Relaxed structures from a DFT study of interstitial Cr at the 90° Shockley partial in Si (Fd-3m)

They can include metastable forms and reference structures, such as a clean host or a free molecule. Learned potentials proposed many of the starting structures, and made any amorphous part.

The defect in the dipole's cell (CrSi576, charge +1, net moment 5 μB), relaxed in r2SCAN:
577
Lattice="18.8602 -18.9094 0.0129 21.0645 18.9094 -0.0214 0 0 15.3992" pbc="T T T"
Si 19.642 -16.149 0.019
Si 21.83 -15.347 0.019
Si 15.072 -12.995 0.015
Si 21.739 -12.99 0.013
Si 17.294 -12.202 0.017
Si 23.924 -12.161 0.012
Si 10.549 -9.863 0.017
Si 17.261 -9.837 0.013
Si 23.899 -9.819 0.008
Si 19.487 -9.054 0.011
Si 19.515 -6.694 0.011
Si 28.348 -5.952 0.016
Si 8.26 -5.883 0.01
Si 15.07 -5.896 0.005
Si 21.743 -5.907 0.008
Si 28.388 -3.599 0.037
Si 15.167 -3.53 0.004
Si 21.84 -3.549 0.008
Si 3.681 -2.757 0.02
Si 17.44 -2.756 0.004
Si 24.075 -2.768 0.001
Si 17.735 -0.407 0.013
Si 1.084 0.398 0.03
Si 19.972 0.4 -0.006
Si 20.256 2.749 0.006
Si 34.019 2.709 0.014
Si 7.339 2.79 0.001
Si 13.743 2.894 0.016
Si 29.331 3.436 0.046
Si 22.504 3.548 0.005
Si 15.952 3.605 0.007
Si 36.23 3.551 0.004
Si 29.36 5.834 0.022
Si 16.015 5.939 0.009
Si 22.615 5.906 0.004
Si 31.61 6.644 0
Si 18.226 6.71 0.003
Si 24.859 6.684 0.007
Si 24.892 9.05 0.004
Si 11.645 9.06 -0.01
Si 18.249 9.056 0.005
Si 13.85 9.821 0.026
Si 20.456 9.849 -0.001
Si 27.128 9.83 0.014
Si 20.424 12.204 -0.003
Si 27.104 12.206 0.002
Si 16.027 12.933 -0.011
Si 22.632 12.996 -0.005
Si 22.538 15.354 -0.007
Si 18.11 16.133 -0.011
Si 3.349 -0.398 0.081
Si 7.63 0.428 0.071
Si 13.832 12.154 0.058
Si 30.665 -2.892 0.155
Si 13.348 0.612 0.263
Si 31.27 -0.598 0.722
Si 11.134 0.616 1.254
Si 33.445 -0.61 1.7
Si 11.719 -3.424 1.806
Si 10.578 2.867 1.759
Si 16.326 -16.144 1.943
Si 18.527 -15.344 1.944
Si 18.424 -12.987 1.939
Si 25.024 -12.959 1.923
Si 13.899 -12.254 1.938
Si 20.631 -12.198 1.937
Si 13.893 -9.861 1.93
Si 20.596 -9.843 1.933
Si 27.188 -9.82 1.907
Si 16.133 -9.062 1.939
Si 29.406 -9.097 1.925
Si 9.431 -9.04 1.943
Si 22.805 -9.045 1.934
Si 29.406 -6.775 1.936
Si 16.165 -6.686 1.941
Si 22.83 -6.696 1.932
Si 9.435 -6.635 1.93
Si 18.412 -5.908 1.938
Si 25.047 -5.919 1.927
Si 11.687 -5.823 1.869
Si 25.127 -3.569 1.927
Si 4.834 -3.534 1.949
Si 18.514 -3.545 1.94
Si 33.772 -2.913 1.939
Si 20.764 -2.753 1.931
Si 14.056 -2.701 1.908
Si 21.036 -0.401 1.914
Si 27.563 -0.421 1.918
Si 23.304 0.396 1.869
Si 37.712 0.405 1.914
Si 23.614 2.744 1.918
Si 4.076 2.761 1.934
Si 16.965 2.755 1.937
Si 32.739 3.385 1.932
Si 19.191 3.547 1.933
Si 25.905 3.501 1.919
Si 6.227 3.608 1.905
Si 12.711 3.729 1.921
Si 32.722 5.803 1.922
Si 19.296 5.902 1.929
Si 25.986 5.876 1.921
Si 12.735 6.036 1.931
Si 14.95 6.737 1.935
Si 21.52 6.699 1.928
Si 8.343 6.767 1.861
Si 28.267 9.032 1.938
Si 14.956 9.064 1.946
Si 21.555 9.059 1.927
Si 17.155 9.844 1.93
Si 23.78 9.848 1.926
Si 17.122 12.187 1.929
Si 23.756 12.213 1.924
Si 19.312 12.988 1.923
Si 25.98 13.009 1.927
Si 19.215 15.338 1.916
Si 21.4 16.144 1.916
Si 21.084 18.503 1.926
Si 31.6 -6.012 2.021
Si 27.343 -2.795 1.967
Si 7.058 -2.706 1.957
Si 14.528 -0.373 2.009
Si 4.48 0.414 2.001
Si 16.745 0.401 1.961
Si 30.388 2.646 2.026
Si 28.249 6.632 1.961
Si 31.591 -3.685 2.123
Si 6.792 -0.339 2.107
Si 29.814 0.337 2.322
Si 11.232 -0.342 3.462
Si 34.287 0.354 3.718
Si 9.468 3.682 3.695
Si 26.089 -9.073 3.839
Si 12.777 -9.031 3.847
Si 12.792 -6.631 3.825
Si 24.072 -2.761 3.85
Si 10.659 -2.649 3.753
Si 24.283 -0.406 3.824
Si 36.588 -0.417 3.794
Si 1.104 0.406 3.847
Si 26.493 0.398 3.811
Si 33.992 2.715 3.834
Si 13.684 2.782 3.827
Si 22.519 3.543 3.846
Si 36.217 3.538 3.838
Si 22.627 5.907 3.847
Si 9.45 6.007 3.764
Si 24.873 6.688 3.844
Si 24.91 9.064 3.845
Si 20.415 12.194 3.849
Si 27.147 12.254 3.847
Si 22.621 12.987 3.846
Si 22.521 15.343 3.842
Si 18.118 16.144 3.843
Si 19.648 -16.145 3.87
Si 21.834 -15.342 3.87
Si 15.067 -13.007 3.859
Si 21.734 -12.992 3.862
Si 17.291 -12.211 3.862
Si 23.926 -12.195 3.857
Si 10.548 -9.869 3.863
Si 23.889 -9.853 3.855
Si 17.263 -9.847 3.859
Si 19.488 -9.06 3.858
Si 19.52 -6.701 3.856
Si 26.091 -6.746 3.851
Si 28.305 -6.044 3.854
Si 15.054 -5.87 3.864
Si 21.744 -5.906 3.856
Si 8.323 -5.803 3.864
Si 28.33 -3.737 3.871
Si 21.845 -3.551 3.851
Si 34.832 -3.621 3.894
Si 15.125 -3.493 3.869
Si 8.311 -3.388 3.854
Si 3.656 -2.766 3.865
Si 17.419 -2.743 3.867
Si 3.335 -0.405 3.87
Si 17.719 -0.394 3.922
Si 13.429 0.425 3.901
Si 19.989 0.397 3.873
Si 20.269 2.749 3.855
Si 26.986 2.718 3.878
Si 7.294 2.893 3.856
Si 15.9 3.553 3.857
Si 29.358 5.823 3.913
Si 15.992 5.905 3.859
Si 31.61 6.636 3.855
Si 18.207 6.688 3.852
Si 11.642 6.772 3.851
Si 18.239 9.037 3.851
Si 11.639 9.092 3.859
Si 13.857 9.814 3.877
Si 20.446 9.839 3.852
Si 27.15 9.861 3.855
Si 13.846 12.137 3.912
Si 16.026 12.948 3.866
Si 30.459 -2.868 4.039
Si 29.327 3.422 3.978
Si 7.703 0.603 4.123
Si 29.901 -0.62 4.536
Si 9.906 0.607 5.123
Si 27.692 -0.618 5.528
Si 10.445 2.851 5.627
Si 11.709 -3.434 5.739
Si 33.417 -0.435 5.726
Si 37.708 0.399 5.715
Si 8.356 6.746 5.714
Si 21.11 18.51 5.747
Si 16.303 -16.153 5.789
Si 18.51 -15.355 5.793
Si 18.414 -12.996 5.79
Si 25.022 -12.945 5.796
Si 13.942 -12.204 5.784
Si 20.623 -12.208 5.789
Si 20.587 -9.853 5.786
Si 13.915 -9.829 5.771
Si 27.194 -9.831 5.76
Si 22.795 -9.062 5.78
Si 29.399 -9.067 5.794
Si 9.43 -9.046 5.79
Si 16.151 -9.047 5.782
Si 16.18 -6.68 5.778
Si 22.814 -6.716 5.782
Si 29.397 -6.744 5.802
Si 9.434 -6.645 5.786
Si 31.602 -6.005 5.843
Si 18.425 -5.906 5.781
Si 25.025 -5.947 5.776
Si 11.681 -5.831 5.763
Si 4.819 -3.551 5.78
Si 25.084 -3.612 5.779
Si 18.53 -3.548 5.779
Si 27.292 -2.899 5.772
Si 20.78 -2.752 5.779
Si 33.707 -2.797 5.788
Si 7.028 -2.708 5.771
Si 14.016 -2.695 5.818
Si 21.059 -0.402 5.79
Si 4.317 0.408 5.823
Si 16.585 0.407 5.844
Si 23.297 0.406 5.773
Si 16.952 2.749 5.784
Si 4.079 2.772 5.783
Si 23.597 2.756 5.78
Si 19.187 3.54 5.776
Si 25.869 3.536 5.783
Si 32.861 3.513 5.79
Si 6.236 3.629 5.8
Si 12.657 3.583 5.753
Si 12.703 5.928 5.761
Si 19.294 5.898 5.776
Si 25.971 5.901 5.779
Si 32.785 5.886 5.776
Si 14.915 6.694 5.784
Si 21.521 6.69 5.773
Si 28.229 6.665 5.808
Si 14.938 9.034 5.799
Si 21.556 9.05 5.773
Si 28.259 9.051 5.786
Si 17.146 9.813 5.778
Si 23.78 9.837 5.772
Si 17.125 12.153 5.777
Si 23.751 12.201 5.768
Si 19.309 12.986 5.773
Si 25.973 12.994 5.77
Si 19.222 15.343 5.77
Si 21.408 16.147 5.769
Si 31.583 -3.683 5.903
Si 6.526 -0.374 5.883
Si 14.263 -0.334 5.946
Si 30.638 2.682 5.889
Si 31.233 0.375 6.171
Si 9.813 -0.373 7.308
Si 26.769 0.34 7.533
Si 10.408 -2.681 7.596
Si 24.448 -0.411 7.638
Si 34.519 0.373 7.611
Si 9.464 3.674 7.587
Si 9.441 5.997 7.64
Si 19.642 -16.149 7.719
Si 21.829 -15.348 7.719
Si 15.073 -12.994 7.715
Si 21.738 -12.991 7.714
Si 17.294 -12.201 7.717
Si 23.923 -12.162 7.712
Si 10.55 -9.862 7.717
Si 17.262 -9.836 7.712
Si 23.898 -9.821 7.708
Si 12.786 -9.051 7.698
Si 19.488 -9.052 7.711
Si 26.105 -9.041 7.685
Si 12.814 -6.666 7.675
Si 19.518 -6.692 7.711
Si 26.126 -6.701 7.699
Si 8.26 -5.883 7.71
Si 15.07 -5.896 7.705
Si 21.746 -5.903 7.707
Si 28.338 -5.933 7.721
Si 28.385 -3.588 7.731
Si 34.812 -3.636 7.687
Si 8.185 -3.509 7.698
Si 15.167 -3.53 7.703
Si 21.849 -3.544 7.708
Si 3.682 -2.757 7.721
Si 17.44 -2.756 7.704
Si 24.083 -2.753 7.7
Si 17.734 -0.407 7.711
Si 36.727 -0.412 7.666
Si 1.084 0.398 7.734
Si 19.971 0.4 7.692
Si 20.257 2.748 7.705
Si 27.025 2.7 7.665
Si 34.019 2.708 7.716
Si 7.339 2.79 7.701
Si 13.743 2.894 7.715
Si 29.333 3.437 7.744
Si 22.506 3.547 7.704
Si 15.952 3.604 7.706
Si 36.228 3.551 7.706
Si 29.363 5.834 7.72
Si 16.015 5.939 7.708
Si 22.616 5.905 7.703
Si 31.61 6.647 7.7
Si 11.645 6.738 7.681
Si 18.226 6.709 7.703
Si 24.859 6.685 7.705
Si 11.644 9.06 7.689
Si 18.25 9.054 7.705
Si 24.892 9.05 7.702
Si 13.849 9.822 7.724
Si 20.457 9.849 7.698
Si 27.129 9.829 7.713
Si 20.425 12.204 7.697
Si 27.104 12.205 7.701
Si 16.022 12.938 7.689
Si 22.632 12.996 7.695
Si 22.54 15.354 7.694
Si 18.107 16.134 7.69
Si 3.35 -0.398 7.783
Si 7.63 0.427 7.771
Si 13.829 12.155 7.756
Si 30.597 -2.855 7.857
Si 13.347 0.612 7.962
Si 31.14 -0.611 8.354
Si 11.134 0.616 8.954
Si 33.339 -0.607 9.367
Si 11.719 -3.424 9.505
Si 10.578 2.867 9.459
Si 16.325 -16.146 9.643
Si 18.526 -15.344 9.645
Si 18.423 -12.988 9.639
Si 25.024 -12.96 9.622
Si 13.898 -12.253 9.638
Si 20.63 -12.198 9.637
Si 13.893 -9.861 9.63
Si 20.597 -9.842 9.633
Si 27.186 -9.822 9.605
Si 16.133 -9.062 9.639
Si 29.404 -9.1 9.624
Si 9.432 -9.039 9.643
Si 22.805 -9.043 9.633
Si 29.401 -6.78 9.628
Si 16.166 -6.686 9.641
Si 22.833 -6.693 9.631
Si 9.435 -6.635 9.63
Si 18.413 -5.908 9.637
Si 25.048 -5.911 9.624
Si 11.687 -5.823 9.569
Si 25.138 -3.559 9.625
Si 4.835 -3.534 9.649
Si 18.515 -3.544 9.639
Si 33.751 -2.896 9.629
Si 20.766 -2.752 9.629
Si 14.056 -2.701 9.607
Si 21.036 -0.4 9.61
Si 27.615 -0.426 9.57
Si 23.305 0.394 9.555
Si 37.706 0.403 9.619
Si 23.616 2.743 9.616
Si 4.076 2.76 9.634
Si 16.965 2.756 9.636
Si 32.737 3.389 9.631
Si 19.191 3.547 9.632
Si 25.908 3.503 9.607
Si 6.227 3.607 9.604
Si 12.711 3.729 9.62
Si 32.722 5.804 9.621
Si 19.297 5.901 9.629
Si 25.986 5.878 9.618
Si 12.735 6.036 9.629
Si 14.95 6.736 9.633
Si 21.52 6.699 9.627
Si 8.342 6.765 9.561
Si 28.267 9.032 9.637
Si 14.956 9.062 9.642
Si 21.556 9.058 9.626
Si 17.154 9.845 9.628
Si 23.78 9.848 9.625
Si 17.121 12.187 9.626
Si 23.757 12.213 9.623
Si 19.312 12.988 9.622
Si 25.98 13.009 9.626
Si 19.215 15.338 9.614
Si 21.399 16.144 9.616
Si 21.079 18.502 9.629
Si 31.594 -6.017 9.718
Si 27.353 -2.784 9.656
Si 7.058 -2.706 9.656
Si 14.528 -0.373 9.708
Si 4.481 0.414 9.701
Si 16.745 0.402 9.659
Si 30.388 2.652 9.728
Si 28.25 6.633 9.658
Si 31.58 -3.693 9.784
Si 6.794 -0.339 9.807
Si 29.81 0.348 10.005
Si 11.233 -0.342 11.162
Si 34.241 0.333 11.387
Si 26.47 0.419 11.415
Si 9.468 3.682 11.394
Si 26.088 -9.074 11.537
Si 12.777 -9.03 11.547
Si 26.091 -6.747 11.547
Si 12.792 -6.631 11.524
Si 28.306 -6.047 11.548
Si 24.072 -2.76 11.543
Si 10.659 -2.648 11.453
Si 24.272 -0.404 11.516
Si 36.561 -0.419 11.49
Si 1.105 0.405 11.545
Si 33.986 2.702 11.53
Si 13.684 2.782 11.527
Si 22.519 3.543 11.542
Si 36.21 3.532 11.537
Si 22.627 5.907 11.547
Si 9.45 6.006 11.463
Si 24.873 6.688 11.542
Si 18.238 9.037 11.549
Si 24.91 9.064 11.545
Si 20.415 12.194 11.547
Si 27.147 12.254 11.546
Si 22.622 12.986 11.546
Si 22.521 15.342 11.541
Si 18.114 16.145 11.538
Si 19.648 -16.146 11.569
Si 21.834 -15.342 11.57
Si 15.064 -13.011 11.558
Si 21.734 -12.992 11.562
Si 17.288 -12.214 11.561
Si 23.926 -12.196 11.556
Si 10.548 -9.868 11.563
Si 23.889 -9.853 11.554
Si 17.262 -9.849 11.559
Si 19.487 -9.062 11.557
Si 19.519 -6.702 11.556
Si 15.054 -5.87 11.563
Si 21.743 -5.907 11.554
Si 8.323 -5.803 11.564
Si 28.334 -3.739 11.556
Si 21.844 -3.551 11.55
Si 34.827 -3.617 11.574
Si 15.126 -3.493 11.569
Si 8.311 -3.388 11.554
Si 3.656 -2.766 11.564
Si 17.419 -2.743 11.565
Si 3.336 -0.406 11.57
Si 17.719 -0.393 11.62
Si 13.43 0.425 11.6
Si 19.989 0.398 11.569
Si 20.269 2.749 11.554
Si 26.984 2.729 11.572
Si 7.294 2.892 11.556
Si 15.901 3.553 11.556
Si 29.356 5.827 11.614
Si 15.992 5.905 11.558
Si 31.609 6.637 11.554
Si 18.207 6.687 11.552
Si 11.642 6.77 11.551
Si 11.639 9.089 11.556
Si 13.858 9.808 11.575
Si 20.446 9.838 11.551
Si 27.15 9.861 11.554
Si 13.848 12.129 11.602
Si 16.024 12.951 11.56
Si 30.467 -2.879 11.718
Si 29.326 3.428 11.675
Si 7.704 0.602 11.823
Si 29.9 -0.632 12.213
Si 9.907 0.607 12.823
Si 27.624 -0.626 13.116
Si 10.445 2.851 13.327
Si 11.709 -3.434 13.438
Si 33.403 -0.451 13.423
Si 37.702 0.396 13.401
Si 8.356 6.745 13.413
Si 21.107 18.509 13.442
Si 16.302 -16.155 13.486
Si 18.51 -15.356 13.492
Si 18.413 -12.998 13.489
Si 25.022 -12.946 13.495
Si 13.94 -12.207 13.483
Si 20.622 -12.209 13.488
Si 20.585 -9.854 13.486
Si 13.914 -9.831 13.47
Si 27.193 -9.832 13.457
Si 22.794 -9.064 13.479
Si 29.4 -9.073 13.492
Si 9.43 -9.046 13.49
Si 16.15 -9.049 13.481
Si 29.402 -6.751 13.491
Si 16.179 -6.682 13.477
Si 22.811 -6.719 13.48
Si 9.434 -6.645 13.486
Si 25.023 -5.953 13.472
Si 31.609 -6.023 13.537
Si 18.423 -5.907 13.48
Si 11.681 -5.831 13.463
Si 4.819 -3.551 13.48
Si 25.073 -3.619 13.477
Si 18.528 -3.548 13.478
Si 27.285 -2.913 13.457
Si 20.778 -2.752 13.477
Si 33.716 -2.808 13.481
Si 7.028 -2.708 13.47
Si 14.017 -2.695 13.517
Si 21.055 -0.402 13.488
Si 4.319 0.408 13.521
Si 16.586 0.407 13.544
Si 23.291 0.409 13.467
Si 16.953 2.749 13.483
Si 4.079 2.772 13.482
Si 23.594 2.758 13.48
Si 19.187 3.54 13.475
Si 25.864 3.54 13.477
Si 32.858 3.507 13.486
Si 6.236 3.629 13.5
Si 12.658 3.583 13.454
Si 12.703 5.928 13.461
Si 19.294 5.899 13.476
Si 25.97 5.904 13.478
Si 32.782 5.881 13.475
Si 14.915 6.694 13.484
Si 21.521 6.69 13.472
Si 28.228 6.668 13.509
Si 14.938 9.033 13.498
Si 21.555 9.05 13.473
Si 28.258 9.053 13.487
Si 17.146 9.813 13.476
Si 23.78 9.836 13.472
Si 17.125 12.154 13.471
Si 23.751 12.201 13.468
Si 19.308 12.986 13.471
Si 25.972 12.994 13.47
Si 19.219 15.343 13.465
Si 21.406 16.147 13.467
Si 31.597 -3.703 13.572
Si 6.527 -0.374 13.583
Si 14.264 -0.334 13.646
Si 30.63 2.683 13.589
Si 31.208 0.37 13.888
Si 9.813 -0.373 15.008
Cr 28.963 -0.952 15.206
Si 26.702 0.367 15.233
Si 10.408 -2.681 15.296
Si 24.412 -0.426 15.341
Si 34.529 0.377 15.29
Si 9.464 3.675 15.286
Si 9.441 5.997 15.34
Si 12.785 -9.052 15.397
Si 26.109 -9.04 15.384
Si 12.814 -6.666 15.374
Si 26.125 -6.698 15.398
Si 34.817 -3.643 15.384
Si 8.185 -3.509 15.398
Si 36.736 -0.412 15.358
Si 27.017 2.716 15.366
Si 11.646 6.738 15.382
